Relaxed structures from a DFT study of the aqueous equilibrium [TaO(OH)3(H2O)2] + C7H6O2 ⇌ [Ta(C7H5O2)(OH)4(H2O)] + H2O; ligand, in any protonation state: benzoate

They can include metastable forms and fragments. Learned potentials proposed many of the starting structures.

A dissolved species (7 C, 11 H, 7 O and 1 Ta atoms, singlet), relaxed in B3LYP-D4 in a continuum of water:
26
pbc="F F F"
Ta -2.203 -1.765 -0.033
O -0.57 -0.457 0.096
C 0.364 0.048 -0.639
C 1.337 0.945 0.051
C 1.232 1.187 1.431
C 2.147 2.028 2.066
C 3.171 2.633 1.328
C 3.28 2.395 -0.047
C 2.368 1.553 -0.684
O 0.461 -0.188 -1.861
H 0.432 0.714 2.002
H 2.061 2.213 3.139
H 3.887 3.292 1.826
H 4.079 2.866 -0.623
H 2.448 1.364 -1.756
O -3.578 -2.94 -0.68
O -3.153 -0.107 -0.417
O -2.658 -1.83 1.837
O -1.611 -1.717 -2.227
O -0.799 -3.104 0.104
H -3.728 -3.254 -1.583
H -0.789 -1.134 -2.284
H -3.305 -1.226 2.233
H -2.758 0.766 -0.554
H -2.274 -1.316 -2.812
H 0.159 -2.967 0.089

A dissolved species (7 C, 11 H, 7 O and 1 Ta atoms, singlet), relaxed in B3LYP-D4 in a continuum of water:
26
pbc="F F F"
Ta 2.097 -2.049 0.449
O 0.436 -0.502 0.423
C -0.195 0.053 -0.508
C -1.155 1.141 -0.227
C -1.873 1.749 -1.272
C -2.775 2.774 -0.99
C -2.966 3.195 0.332
C -2.252 2.591 1.375
C -1.348 1.567 1.098
O -0.037 -0.296 -1.748
H -1.722 1.417 -2.3
H -3.333 3.246 -1.802
H -3.675 3.998 0.55
H -2.402 2.922 2.405
H -0.787 1.092 1.905
O 1.513 -2.234 -1.535
O 3.173 -0.616 -0.327
O 2.251 -1.386 2.266
O 3.494 -3.369 0.549
O 0.678 -3.333 0.807
H 0.626 -1.118 -1.786
H 0.996 -3.03 -1.735
H 3.18 -0.347 -1.256
H 1.731 -0.685 2.685
H 4.423 -3.159 0.368
H -0.076 -3.62 0.274

A dissolved species (7 C, 9 H, 6 O and 1 Ta atoms, singlet), relaxed in B3LYP-D4 in a continuum of water:
23
pbc="F F F"
Ta 2.421 -1.401 -0.84
O 0.457 -0.352 -1.389
C 0.22 -0.109 -0.164
C -0.981 0.612 0.288
C -1.918 1.069 -0.654
C -3.054 1.756 -0.226
C -3.258 1.988 1.14
C -2.326 1.533 2.081
C -1.188 0.846 1.659
O 1.1 -0.532 0.671
H -1.751 0.884 -1.716
H -3.783 2.112 -0.957
H -4.148 2.526 1.473
H -2.488 1.716 3.146
H -0.456 0.489 2.385
O 3.212 0.361 -0.699
O 2.637 -1.68 -2.712
O 4.015 -2.208 -0.106
O 1.335 -2.954 -0.434
H 3.124 1.025 0
H 2.015 -1.395 -3.4
H 4.025 -3.154 0.111
H 0.79 -3.133 0.345

A dissolved species (7 C, 11 H, 7 O and 1 Ta atoms, singlet), relaxed in B3LYP-D4 in a continuum of water:
26
pbc="F F F"
Ta 2.168 -1.977 0.392
O 0.492 -0.45 0.395
C -0.178 0.082 -0.521
C -1.138 1.166 -0.225
C -1.911 1.737 -1.252
C -2.811 2.76 -0.956
C -2.943 3.218 0.361
C -2.175 2.651 1.385
C -1.274 1.627 1.096
O -0.06 -0.286 -1.761
H -1.805 1.378 -2.276
H -3.411 3.204 -1.754
H -3.649 4.02 0.59
H -2.28 3.01 2.412
H -0.671 1.181 1.887
O 1.528 -2.199 -1.57
O 3.22 -0.556 -0.434
O 2.353 -1.302 2.202
O 3.621 -3.24 0.452
O 0.766 -3.262 0.81
H 0.613 -1.097 -1.808
H 1.014 -3.001 -1.745
H 3.192 -0.282 -1.362
H 1.809 -0.633 2.642
H 3.506 -4.154 0.753
H 0.024 -3.595 0.287

A dissolved species with 12 outer waters (7 C, 35 H, 19 O and 1 Ta atoms, singlet), relaxed in B3LYP-D4 in a continuum of water:
62
pbc="F F F"
Ta -1.055 -0.559 1.137
O 0.851 0.39 1.083
C 1.873 0.511 0.325
C 2.995 1.353 0.826
C 2.894 2.013 2.063
C 3.953 2.793 2.528
C 5.118 2.921 1.761
C 5.222 2.267 0.528
C 4.165 1.486 0.06
O 1.958 -0.056 -0.799
H 1.983 1.913 2.654
H 3.871 3.304 3.49
H 5.947 3.532 2.127
H 6.131 2.367 -0.07
H 4.24 0.973 -0.9
O -2.682 -1.478 0.64
O -1.528 1.022 0.109
O -1.613 0.106 2.841
O -0.325 -1.402 -0.836
O -0.066 -2.058 1.847
H -3.215 -1.195 -0.15
H 0.582 -1.021 -0.982
H -2.426 0.678 2.903
H -1.037 1.732 -0.381
H -0.86 -1.119 -1.621
H 0.601 -2.672 1.42
O -3.991 -0.595 -1.563
H -4.545 -1.24 -2.029
H -3.215 -0.443 -2.148
O 0.668 1.186 -2.992
H 1.233 0.756 -2.314
H 1.242 1.346 -3.756
O 1.635 -3.755 0.72
H 2.316 -3.287 0.184
H 1.039 -4.195 0.067
O -3.927 1.523 2.793
H -3.901 2.413 3.176
H -4.093 1.663 1.832
O -4.055 1.823 -0.009
H -3.103 1.535 0.058
H -4.449 1.085 -0.511
O -3.135 3.701 -1.884
H -3.566 3.063 -1.267
H -3.429 3.43 -2.767
O -2.472 -4.216 0.397
H -2.563 -3.236 0.49
H -3.306 -4.509 0
O -0.482 3.047 -1.296
H -0.074 2.533 -2.026
H -1.369 3.326 -1.621
O -0.214 -4.928 -0.97
H -0.219 -4.475 -1.827
H -1.058 -4.655 -0.531
O 1.826 -1.214 3.791
H 2.193 -0.4 3.416
H 1.138 -1.483 3.144
O -1.599 -0.383 -3.019
H -0.844 0.243 -3.14
H -1.592 -0.952 -3.804
O 3.554 -2.337 -0.721
H 3.076 -1.49 -0.854
H 3.703 -2.683 -1.614

A dissolved species with 12 outer waters (7 C, 35 H, 19 O and 1 Ta atoms, singlet), relaxed in B3LYP-D4 in a continuum of water:
62
pbc="F F F"
Ta 0.645 -0.233 0.091
O 2.308 0.955 0.212
C 3.254 1.495 -0.504
C 4.273 2.279 0.247
C 4.197 2.4 1.645
C 5.159 3.138 2.336
C 6.201 3.759 1.637
C 6.28 3.641 0.243
C 5.32 2.904 -0.45
O 3.306 1.369 -1.738
H 3.384 1.914 2.186
H 5.098 3.23 3.423
H 6.953 4.337 2.179
H 7.093 4.126 -0.302
H 5.376 2.808 -1.535
O -0.827 -1.307 -0.596
O -0.381 1.455 -0.373
O 0.216 -0.192 1.931
O 1.172 -0.164 -2.128
O 1.819 -1.782 0.075
H -0.566 -2.01 -1.248
H 1.976 0.416 -2.214
H -0.532 0.33 2.388
H 0.099 2.297 -0.356
H 0.447 0.254 -2.657
H 1.655 -2.484 -0.584
O -1.043 -5.401 -0.704
H -1.806 -5.72 -1.21
H -1.417 -4.772 -0.036
O -1.77 1.028 3.068
H -2.285 0.24 3.38
H -2.272 1.382 2.299
O -2.852 1.824 0.643
H -1.951 1.789 0.226
H -3.224 2.69 0.418
O -0.465 -2.576 3.365
H -0.067 -1.782 2.953
H -0.876 -3.035 2.597
O -1.003 1.202 -3.049
H -1.86 0.725 -3.175
H -0.966 1.412 -2.087
O -2.946 -1.316 3.868
H -3.465 -1.634 3.096
H -2.094 -1.805 3.803
O -3.484 -0.597 -0.511
H -2.541 -0.887 -0.545
H -3.425 0.305 -0.117
O -3.459 -0.038 -3.224
H -3.567 -0.281 -2.272
H -3.467 -0.882 -3.701
O -1.754 -3.445 1.063
H -1.412 -2.682 0.549
H -2.687 -3.195 1.253
O 0.337 -3.361 -1.895
H -0.131 -4.175 -1.582
H 0.445 -3.462 -2.852
O -0.687 3.427 -4.637
H -0.838 2.642 -4.057
H -1.514 3.929 -4.591
O -4.206 -2.244 1.538
H -4.077 -1.624 0.775
H -5.095 -2.617 1.442
